Relaxed surfaces of PdSi9 (I-4m2)

Miller indices refer to the conventional cell with roughly a = 3.9 Å, c = 104.2 Å. A slab's termination, or an adsorbate's site, needn't be the most stable one. Unless it was free, the lattice is the bulk crystal's, which may come from another functional.

A (001) slab with Si50 beyond the crystal's formula (Pd8Si122), relaxed in r2SCAN:
130
Lattice="5.4714 0 0 0 5.4714 0 0 0 101.6478" pbc="T T F"
Si 4.595 0.908 8.479
Si 0.699 4.804 9.085
Si 2.819 0.056 9.812
Si 5.447 2.684 9.812
Si 1.462 1.459 11.2
Si 4.044 4.041 11.201
Si 0.026 0.006 12.471
Si 2.764 2.738 12.663
Si 4.16 1.343 13.923
Si 1.365 4.138 13.919
Si 2.759 0.006 15.276
Si 0.025 2.743 15.276
Si 1.403 1.386 16.632
Si 4.117 4.1 16.632
Si 0.024 0.007 17.975
Si 2.76 2.742 18.001
Si 4.132 1.371 19.344
Si 1.388 4.114 19.344
Si 2.76 0.007 20.7
Si 0.025 2.742 20.7
Si 1.394 1.376 22.056
Si 4.127 4.109 22.056
Si 0.025 0.006 23.41
Si 2.761 2.742 23.414
Si 4.129 1.374 24.768
Si 1.392 4.11 24.768
Si 2.761 0.006 26.124
Si 0.025 2.742 26.124
Si 1.393 1.374 27.48
Si 4.128 4.109 27.48
Si 0.025 0.006 28.835
Si 2.761 2.741 28.836
Si 4.129 1.373 30.192
Si 1.393 4.109 30.192
Si 2.761 0.005 31.548
Si 0.025 2.741 31.548
Si 1.393 1.373 32.904
Si 4.129 4.109 32.904
Si 0.026 0.005 34.26
Si 2.761 2.741 34.26
Si 4.129 1.373 35.616
Si 1.393 4.108 35.616
Si 2.761 0.005 36.971
Si 0.026 2.74 36.971
Si 1.393 1.372 38.327
Si 4.129 4.108 38.327
Si 0.026 0.004 39.683
Si 2.761 2.74 39.683
Si 4.129 1.372 41.039
Si 1.394 4.108 41.039
Si 2.762 0.004 42.395
Si 0.026 2.739 42.395
Si 1.394 1.371 43.752
Si 4.129 4.107 43.752
Si 0.026 0.003 45.104
Si 2.762 2.739 45.104
Si 4.129 1.37 46.449
Si 1.393 4.106 46.449
Si 2.762 0.002 47.815
Si 0.026 2.737 47.815
Pd 1.394 1.369 49.323
Pd 4.13 1.369 49.337
Pd 1.394 4.104 49.337
Pd 4.13 4.105 49.323
Si 0.026 0 50.824
Si 2.762 2.736 50.824
Pd 1.394 1.367 52.311
Pd 4.13 1.367 52.325
Pd 1.394 4.103 52.325
Pd 4.13 4.103 52.311
Si 0.026 2.734 53.832
Si 2.762 5.47 53.832
Si 1.393 1.365 55.198
Si 4.129 4.101 55.198
Si 2.762 2.733 56.544
Si 0.026 5.468 56.544
Si 4.129 1.364 57.896
Si 1.394 4.1 57.896
Si 0.026 2.732 59.253
Si 2.762 5.468 59.253
Si 1.394 1.364 60.609
Si 4.129 4.1 60.609
Si 2.761 2.732 61.965
Si 0.026 5.467 61.965
Si 4.129 1.363 63.32
Si 1.393 4.099 63.32
Si 0.026 2.731 64.676
Si 2.761 5.467 64.676
Si 1.393 1.363 66.032
Si 4.129 4.099 66.032
Si 2.761 2.731 67.388
Si 0.026 5.466 67.388
Si 4.129 1.363 68.744
Si 1.393 4.098 68.744
Si 0.025 2.73 70.1
Si 2.761 5.466 70.1
Si 1.393 1.362 71.456
Si 4.129 4.098 71.456
Si 2.761 2.73 72.812
Si 0.025 5.466 72.812
Si 4.128 1.362 74.168
Si 1.393 4.097 74.168
Si 0.025 2.73 75.524
Si 2.761 5.465 75.524
Si 1.392 1.361 76.88
Si 4.129 4.098 76.88
Si 2.761 2.729 78.234
Si 0.025 5.465 78.238
Si 4.127 1.363 79.592
Si 1.394 4.095 79.592
Si 0.025 2.729 80.948
Si 2.76 5.465 80.948
Si 1.388 1.357 82.304
Si 4.132 4.101 82.304
Si 2.76 2.729 83.647
Si 0.024 5.464 83.673
Si 4.117 1.372 85.016
Si 1.403 4.086 85.016
Si 0.025 2.728 86.372
Si 2.759 5.465 86.371
Si 1.365 1.334 87.728
Si 4.16 4.129 87.725
Si 2.764 2.733 88.985
Si 0.026 5.466 89.176
Si 4.044 1.431 90.447
Si 1.462 4.013 90.447
Si 5.447 2.787 91.835
Si 2.819 5.415 91.835
Si 0.699 0.667 92.562
Si 4.595 4.564 93.169

A (001) slab with Si46 beyond the crystal's formula (Pd8Si118), relaxed in r2SCAN:
126
Lattice="5.4714 0 0 0 5.4714 0 0 0 98.9363" pbc="T T F"
Si 0.49 0.453 8.478
Si 2.065 2.028 9.085
Si 4.186 1.305 9.812
Si 1.342 4.148 9.812
Si 5.411 2.792 11.2
Si 2.829 5.374 11.2
Si 1.393 1.356 12.47
Si 4.131 4.094 12.662
Si 0.055 0.019 13.922
Si 2.732 2.695 13.919
Si 4.126 1.355 15.276
Si 1.392 4.09 15.276
Si 0.013 2.734 16.631
Si 2.77 5.448 16.631
Si 1.391 1.355 17.974
Si 4.127 4.091 18
Si 2.755 2.719 19.343
Si 0.027 5.463 19.343
Si 4.127 1.355 20.699
Si 1.391 4.091 20.699
Si 0.022 2.725 22.055
Si 2.76 5.458 22.055
Si 1.391 1.356 23.409
Si 4.127 4.092 23.413
Si 2.758 2.724 24.767
Si 0.024 5.461 24.767
Si 4.127 1.357 26.123
Si 1.391 4.092 26.123
Si 0.023 2.725 27.479
Si 2.759 5.46 27.479
Si 1.391 1.357 28.835
Si 4.127 4.093 28.835
Si 2.759 2.725 30.191
Si 0.024 5.461 30.191
Si 4.127 1.358 31.547
Si 1.392 4.094 31.547
Si 0.024 2.726 32.903
Si 2.759 5.462 32.903
Si 1.392 1.359 34.259
Si 4.128 4.095 34.259
Si 2.759 2.727 35.615
Si 0.024 5.463 35.615
Si 4.128 1.36 36.971
Si 1.392 4.095 36.971
Si 0.024 2.728 38.327
Si 2.76 5.464 38.327
Si 1.392 1.36 39.683
Si 4.128 4.096 39.683
Si 2.76 2.729 41.039
Si 0.024 5.464 41.039
Si 4.128 1.362 42.396
Si 1.392 4.097 42.396
Si 0.024 2.73 43.748
Si 2.76 5.466 43.748
Si 1.393 1.363 45.093
Si 4.128 4.099 45.093
Si 2.76 2.733 46.46
Si 0.024 5.468 46.46
Pd 1.391 1.366 47.981
Pd 4.128 1.366 47.967
Pd 1.392 4.102 47.967
Pd 4.127 4.102 47.982
Si 2.76 0 49.468
Si 0.024 2.736 49.468
Pd 1.392 1.37 50.969
Pd 4.127 1.37 50.955
Pd 1.391 4.105 50.955
Pd 4.128 4.105 50.969
Si 0.024 0.003 52.477
Si 2.76 2.739 52.477
Si 4.128 1.372 53.843
Si 1.393 4.108 53.843
Si 2.76 0.006 55.189
Si 0.024 2.741 55.189
Si 1.392 1.374 56.541
Si 4.128 4.11 56.541
Si 0.024 0.007 57.898
Si 2.76 2.743 57.898
Si 4.128 1.375 59.253
Si 1.392 4.111 59.253
Si 2.76 0.008 60.609
Si 0.024 2.744 60.609
Si 1.392 1.376 61.965
Si 4.128 4.112 61.965
Si 0.024 0.008 63.321
Si 2.759 2.744 63.321
Si 4.128 1.377 64.677
Si 1.392 4.112 64.677
Si 2.759 0.009 66.033
Si 0.024 2.745 66.033
Si 1.392 1.378 67.389
Si 4.127 4.113 67.389
Si 0.024 0.01 68.745
Si 2.759 2.746 68.745
Si 4.127 1.378 70.101
Si 1.391 4.114 70.102
Si 2.759 0.011 71.457
Si 0.023 2.746 71.457
Si 1.391 1.379 72.813
Si 4.127 4.115 72.813
Si 0.024 0.011 74.169
Si 2.758 2.748 74.169
Si 4.127 1.38 75.523
Si 1.391 4.115 75.527
Si 2.76 0.014 76.881
Si 0.022 2.746 76.881
Si 1.391 1.38 78.237
Si 4.127 4.116 78.237
Si 0.027 0.009 79.593
Si 2.755 2.753 79.593
Si 4.127 1.381 80.936
Si 1.391 4.117 80.962
Si 2.77 0.024 82.305
Si 0.013 2.738 82.305
Si 1.392 1.381 83.661
Si 4.126 4.116 83.661
Si 2.732 2.776 85.018
Si 0.055 5.453 85.014
Si 4.131 1.377 86.274
Si 1.393 4.116 86.466
Si 2.829 0.097 87.737
Si 5.411 2.68 87.737
Si 1.342 1.323 89.125
Si 4.186 4.166 89.125
Si 2.065 3.443 89.852
Si 0.49 5.018 90.459

A (001) slab with Si42 beyond the crystal's formula (Pd8Si114), relaxed in r2SCAN:
122
Lattice="5.4714 0 0 0 5.4714 0 0 0 96.224" pbc="T T F"
Si 0.879 4.569 8.48
Si 4.775 0.673 9.091
Si 0.026 2.794 9.816
Si 2.654 5.421 9.815
Si 1.429 1.436 11.204
Si 4.011 4.019 11.204
Si 5.447 0.001 12.474
Si 2.708 2.739 12.666
Si 4.107 1.34 13.923
Si 1.312 4.134 13.926
Si 5.447 2.734 15.279
Si 2.713 5.471 15.279
Si 1.355 1.377 16.635
Si 4.069 4.092 16.635
Si 2.711 2.735 18.004
Si 5.447 5.471 17.978
Si 4.083 1.363 19.347
Si 1.339 4.107 19.347
Si 5.447 2.735 20.703
Si 2.711 5.471 20.703
Si 1.345 1.368 22.058
Si 4.077 4.101 22.058
Si 2.711 2.734 23.416
Si 5.447 5.47 23.412
Si 4.08 1.365 24.77
Si 1.343 4.102 24.77
Si 5.447 2.733 26.126
Si 2.711 5.469 26.126
Si 1.344 1.365 27.482
Si 4.079 4.1 27.482
Si 2.711 2.733 28.838
Si 5.447 5.468 28.837
Si 4.079 1.364 30.193
Si 1.343 4.1 30.193
Si 5.447 2.732 31.549
Si 2.711 5.468 31.549
Si 1.343 1.364 32.905
Si 4.079 4.1 32.905
Si 2.71 2.732 34.261
Si 5.446 5.468 34.261
Si 4.078 1.364 35.617
Si 1.342 4.1 35.617
Si 5.446 2.732 36.972
Si 2.71 5.468 36.972
Si 1.342 1.365 38.328
Si 4.078 4.1 38.328
Si 2.709 2.733 39.684
Si 5.445 5.469 39.684
Si 4.077 1.365 41.041
Si 1.342 4.101 41.041
Si 5.445 2.734 42.392
Si 2.709 5.47 42.392
Si 1.342 1.367 43.738
Si 4.077 4.102 43.738
Si 2.709 2.735 45.104
Si 5.445 5.471 45.104
Pd 1.341 1.368 46.625
Pd 4.077 1.368 46.611
Pd 1.341 4.103 46.611
Pd 4.077 4.103 46.625
Si 2.709 0 48.112
Si 5.445 2.736 48.112
Pd 1.341 1.368 49.613
Pd 4.077 1.368 49.599
Pd 1.341 4.104 49.599
Pd 4.077 4.104 49.613
Si 5.445 0.001 51.12
Si 2.709 2.736 51.12
Si 4.077 1.369 52.486
Si 1.342 4.105 52.486
Si 2.709 0.002 53.832
Si 5.445 2.738 53.832
Si 1.342 1.37 55.183
Si 4.077 4.106 55.183
Si 5.445 0.003 56.54
Si 2.709 2.739 56.54
Si 4.078 1.371 57.896
Si 1.342 4.107 57.896
Si 2.71 0.003 59.252
Si 5.446 2.739 59.252
Si 1.342 1.372 60.607
Si 4.078 4.107 60.607
Si 5.446 0.004 61.963
Si 2.71 2.739 61.963
Si 4.079 1.372 63.319
Si 1.343 4.107 63.319
Si 2.711 0.004 64.675
Si 5.447 2.739 64.675
Si 1.343 1.371 66.03
Si 4.079 4.107 66.03
Si 5.447 0.003 67.387
Si 2.711 2.739 67.386
Si 4.079 1.371 68.742
Si 1.344 4.106 68.742
Si 2.711 0.002 70.098
Si 5.447 2.738 70.098
Si 1.343 1.369 71.454
Si 4.08 4.106 71.454
Si 5.447 0.002 72.812
Si 2.711 2.737 72.808
Si 4.077 1.371 74.166
Si 1.345 4.103 74.166
Si 2.711 0.001 75.521
Si 5.447 2.737 75.521
Si 1.339 1.365 76.877
Si 4.083 4.108 76.877
Si 5.447 0.001 78.246
Si 2.711 2.736 78.22
Si 4.069 1.38 79.589
Si 1.355 4.094 79.589
Si 2.713 0.001 80.945
Si 5.447 2.737 80.945
Si 1.312 1.337 82.298
Si 4.107 4.132 82.301
Si 2.708 2.732 83.558
Si 5.447 5.471 83.75
Si 4.011 1.452 85.02
Si 1.429 4.035 85.02
Si 2.654 0.05 86.409
Si 0.026 2.677 86.408
Si 4.775 4.798 87.133
Si 0.879 0.902 87.744

A (001) slab with Si38 beyond the crystal's formula (Pd8Si110), relaxed in r2SCAN:
118
Lattice="5.4714 0 0 0 5.4714 0 0 0 93.5123" pbc="T T F"
Si 2.243 5.008 8.479
Si 0.668 3.433 9.086
Si 1.392 1.312 9.813
Si 4.02 4.156 9.813
Si 5.377 0.087 11.201
Si 2.794 2.669 11.201
Si 1.341 4.105 12.472
Si 4.074 1.366 12.663
Si 0.001 2.765 13.92
Si 2.678 5.442 13.923
Si 1.341 1.37 15.277
Si 4.078 4.104 15.277
Si 5.434 0.012 16.632
Si 2.719 2.726 16.632
Si 4.075 1.368 18.001
Si 1.34 4.104 17.976
Si 5.447 2.74 19.344
Si 2.703 5.468 19.344
Si 1.339 1.368 20.7
Si 4.074 4.103 20.7
Si 5.44 0.002 22.056
Si 2.708 2.734 22.056
Si 4.074 1.368 23.414
Si 1.338 4.104 23.41
Si 2.705 0 24.768
Si 5.442 2.737 24.768
Si 1.338 1.369 26.124
Si 4.074 4.105 26.124
Si 5.441 0.002 27.48
Si 2.706 2.737 27.48
Si 4.074 1.37 28.836
Si 1.338 4.106 28.836
Si 2.705 0.003 30.192
Si 5.441 2.739 30.192
Si 1.338 1.371 31.548
Si 4.074 4.107 31.548
Si 5.441 0.004 32.904
Si 2.705 2.739 32.904
Si 4.073 1.372 34.26
Si 1.338 4.107 34.26
Si 2.705 0.004 35.615
Si 5.441 2.739 35.616
Si 1.337 1.372 36.971
Si 4.073 4.107 36.971
Si 5.441 0.004 38.327
Si 2.705 2.739 38.327
Si 4.073 1.371 39.684
Si 1.337 4.107 39.684
Si 2.706 0.003 41.036
Si 5.441 2.738 41.036
Si 1.338 1.37 42.382
Si 4.073 4.106 42.382
Si 5.442 0.001 43.748
Si 2.707 2.737 43.748
Pd 1.339 1.368 45.269
Pd 4.074 1.368 45.256
Pd 1.339 4.104 45.256
Pd 4.075 4.104 45.269
Si 2.707 0 46.756
Si 5.442 2.736 46.756
Pd 4.075 1.368 48.243
Pd 1.339 4.103 48.243
Pd 1.339 1.367 48.257
Pd 4.074 4.103 48.257
Si 2.707 2.735 49.764
Si 5.442 5.471 49.765
Si 4.073 1.366 51.131
Si 1.338 4.101 51.131
Si 5.441 2.733 52.476
Si 2.706 5.469 52.476
Si 1.337 1.365 53.828
Si 4.073 4.1 53.828
Si 2.705 2.732 55.185
Si 5.441 5.468 55.186
Si 4.073 1.364 56.541
Si 1.337 4.1 56.541
Si 5.441 2.732 57.897
Si 2.705 5.468 57.897
Si 1.338 1.364 59.253
Si 4.073 4.1 59.253
Si 2.705 2.732 60.609
Si 5.441 5.468 60.609
Si 4.074 1.365 61.965
Si 1.338 4.1 61.965
Si 5.441 2.733 63.321
Si 2.705 5.469 63.32
Si 1.338 1.365 64.677
Si 4.074 4.101 64.676
Si 2.706 2.734 66.032
Si 5.441 5.469 66.033
Si 4.074 1.366 67.388
Si 1.338 4.102 67.388
Si 2.705 0 68.744
Si 5.442 2.734 68.744
Si 1.338 1.367 70.102
Si 4.074 4.103 70.098
Si 2.708 2.737 71.456
Si 5.44 5.47 71.456
Si 4.074 1.368 72.812
Si 1.339 4.104 72.812
Si 2.703 0.004 74.168
Si 5.447 2.731 74.168
Si 1.34 1.368 75.537
Si 4.075 4.104 75.511
Si 2.719 2.745 76.88
Si 5.434 5.46 76.88
Si 4.078 1.367 78.236
Si 1.341 4.102 78.236
Si 2.678 0.03 79.589
Si 0.001 2.706 79.593
Si 4.074 4.105 80.849
Si 1.341 1.367 81.041
Si 2.794 2.802 82.312
Si 5.377 5.385 82.312
Si 4.02 1.316 83.7
Si 1.392 4.159 83.7
Si 0.668 2.039 84.426
Si 2.243 0.464 85.034

A (001) slab with Si34 beyond the crystal's formula (Pd8Si106), relaxed in r2SCAN:
114
Lattice="5.4714 0 0 0 5.4714 0 0 0 90.8003" pbc="T T F"
Si 4.597 0.903 8.476
Si 0.701 4.799 9.088
Si 2.822 0.051 9.812
Si 5.45 2.678 9.812
Si 1.465 1.453 11.2
Si 4.048 4.035 11.2
Si 0.029 0.001 12.471
Si 2.767 2.733 12.663
Si 4.163 1.338 13.923
Si 1.368 4.133 13.919
Si 2.763 0.001 15.276
Si 0.028 2.738 15.276
Si 1.407 1.381 16.632
Si 4.121 4.095 16.632
Si 0.029 0.002 17.975
Si 2.765 2.737 18
Si 4.137 1.366 19.343
Si 1.393 4.109 19.343
Si 2.765 0.002 20.699
Si 0.03 2.737 20.699
Si 1.399 1.371 22.055
Si 4.132 4.104 22.055
Si 0.03 0.002 23.409
Si 2.765 2.737 23.413
Si 4.134 1.369 24.767
Si 1.397 4.106 24.767
Si 2.765 0.002 26.123
Si 0.03 2.737 26.123
Si 1.398 1.37 27.479
Si 4.133 4.105 27.479
Si 0.03 0.002 28.835
Si 2.765 2.738 28.835
Si 4.133 1.37 30.191
Si 1.397 4.106 30.191
Si 2.766 0.002 31.547
Si 0.03 2.738 31.547
Si 1.398 1.37 32.903
Si 4.133 4.106 32.903
Si 0.03 0.002 34.259
Si 2.766 2.738 34.259
Si 4.134 1.37 35.615
Si 1.398 4.105 35.615
Si 2.766 0.002 36.97
Si 0.03 2.737 36.97
Si 1.398 1.369 38.328
Si 4.134 4.105 38.328
Si 0.031 0.001 39.679
Si 2.766 2.737 39.68
Si 4.134 1.369 41.025
Si 1.399 4.104 41.025
Si 2.767 0 42.391
Si 0.031 2.736 42.391
Pd 1.399 1.368 43.899
Pd 4.135 1.368 43.914
Pd 1.399 4.104 43.914
Pd 4.135 4.104 43.899
Si 0.031 0 45.4
Si 2.767 2.736 45.4
Pd 1.399 1.368 46.887
Pd 4.135 1.368 46.901
Pd 1.399 4.103 46.901
Pd 4.135 4.103 46.887
Si 2.767 0 48.409
Si 0.031 2.735 48.409
Si 1.399 1.367 49.775
Si 4.134 4.103 49.775
Si 2.766 2.735 51.121
Si 0.031 5.47 51.121
Si 4.134 1.366 52.473
Si 1.398 4.102 52.473
Si 0.03 2.734 53.83
Si 2.766 5.47 53.83
Si 1.398 1.366 55.186
Si 4.134 4.102 55.186
Si 2.766 2.734 56.542
Si 0.03 5.47 56.542
Si 4.133 1.366 57.897
Si 1.398 4.102 57.897
Si 0.03 2.734 59.253
Si 2.766 5.469 59.253
Si 1.397 1.366 60.609
Si 4.133 4.102 60.609
Si 2.765 2.734 61.965
Si 0.03 5.47 61.966
Si 4.133 1.366 63.321
Si 1.398 4.102 63.321
Si 0.03 2.734 64.677
Si 2.765 5.47 64.677
Si 1.397 1.366 66.033
Si 4.134 4.103 66.033
Si 2.765 2.734 67.387
Si 0.03 5.47 67.391
Si 4.132 1.368 68.745
Si 1.399 4.1 68.745
Si 0.03 2.734 70.101
Si 2.765 5.47 70.101
Si 1.393 1.362 71.457
Si 4.137 4.106 71.457
Si 2.765 2.734 72.8
Si 0.029 5.47 72.826
Si 4.121 1.376 74.169
Si 1.407 4.091 74.169
Si 0.028 2.733 75.524
Si 2.763 5.47 75.524
Si 1.368 1.339 76.881
Si 4.163 4.134 76.877
Si 2.767 2.738 78.138
Si 0.029 5.471 78.329
Si 4.048 1.436 79.6
Si 1.465 4.018 79.6
Si 5.45 2.793 80.988
Si 2.822 5.421 80.988
Si 0.701 0.672 81.712
Si 4.597 4.569 82.324

A (001) slab with Si30 beyond the crystal's formula (Pd8Si102), relaxed in r2SCAN:
110
Lattice="5.4714 0 0 0 5.4714 0 0 0 88.0882" pbc="T T F"
Si 0.493 0.47 8.479
Si 2.068 2.045 9.088
Si 4.189 1.321 9.814
Si 1.345 4.165 9.814
Si 5.414 2.808 11.202
Si 2.832 5.39 11.202
Si 1.395 1.371 12.472
Si 4.134 4.11 12.664
Si 0.058 0.034 13.924
Si 2.734 2.71 13.921
Si 4.129 1.37 15.277
Si 1.394 4.104 15.277
Si 0.016 2.747 16.633
Si 2.773 5.462 16.633
Si 1.394 1.369 17.976
Si 4.13 4.105 18.002
Si 0.031 0.005 19.345
Si 2.759 2.732 19.345
Si 4.131 1.369 20.701
Si 1.395 4.104 20.701
Si 0.026 2.738 22.057
Si 2.765 5.47 22.057
Si 1.395 1.368 23.41
Si 4.131 4.104 23.414
Si 0.028 0 24.768
Si 2.763 2.735 24.768
Si 4.131 1.367 26.124
Si 1.395 4.103 26.124
Si 0.028 2.735 27.48
Si 2.764 5.47 27.48
Si 1.395 1.367 28.836
Si 4.131 4.102 28.836
Si 2.764 2.734 30.192
Si 0.028 5.47 30.192
Si 4.132 1.366 31.548
Si 1.396 4.102 31.548
Si 0.028 2.734 32.904
Si 2.764 5.469 32.904
Si 1.396 1.366 34.259
Si 4.132 4.102 34.26
Si 2.764 2.734 35.615
Si 0.028 5.469 35.615
Si 4.132 1.366 36.972
Si 1.396 4.102 36.972
Si 0.028 2.734 38.324
Si 2.764 5.47 38.324
Si 1.396 1.367 39.67
Si 4.132 4.102 39.67
Si 0.028 0 41.036
Si 2.764 2.735 41.036
Pd 4.132 1.368 42.543
Pd 1.396 4.103 42.543
Pd 1.396 1.368 42.557
Pd 4.131 4.103 42.557
Si 2.764 0 44.044
Si 0.028 2.736 44.044
Pd 1.396 1.368 45.545
Pd 4.131 1.368 45.531
Pd 1.396 4.104 45.531
Pd 4.132 4.104 45.545
Si 0.028 0 47.053
Si 2.764 2.736 47.053
Si 4.132 1.369 48.419
Si 1.396 4.105 48.419
Si 2.764 0.002 49.764
Si 0.028 2.737 49.764
Si 1.396 1.37 51.116
Si 4.132 4.105 51.116
Si 0.028 0.002 52.473
Si 2.764 2.738 52.473
Si 4.132 1.37 53.829
Si 1.396 4.106 53.829
Si 2.764 0.002 55.185
Si 0.028 2.738 55.185
Si 1.396 1.37 56.54
Si 4.132 4.105 56.54
Si 0.028 0.002 57.896
Si 2.764 2.738 57.896
Si 4.131 1.369 59.252
Si 1.395 4.105 59.252
Si 2.764 0.001 60.608
Si 0.028 2.736 60.608
Si 1.395 1.368 61.964
Si 4.131 4.104 61.964
Si 0.028 0 63.32
Si 2.763 2.736 63.32
Si 4.131 1.368 64.674
Si 1.395 4.103 64.678
Si 2.765 0.001 66.032
Si 0.026 2.734 66.032
Si 1.395 1.367 67.388
Si 4.131 4.103 67.388
Si 2.759 2.739 68.744
Si 0.031 5.467 68.743
Si 4.13 1.367 70.087
Si 1.394 4.103 70.112
Si 2.773 0.01 71.455
Si 0.016 2.724 71.455
Si 1.394 1.367 72.811
Si 4.129 4.102 72.811
Si 2.734 2.761 74.168
Si 0.058 5.438 74.164
Si 4.134 1.362 75.424
Si 1.395 4.1 75.616
Si 2.832 0.081 76.887
Si 5.414 2.664 76.887
Si 1.345 1.306 78.275
Si 4.189 4.15 78.275
Si 2.068 3.427 79
Si 0.493 5.002 79.609
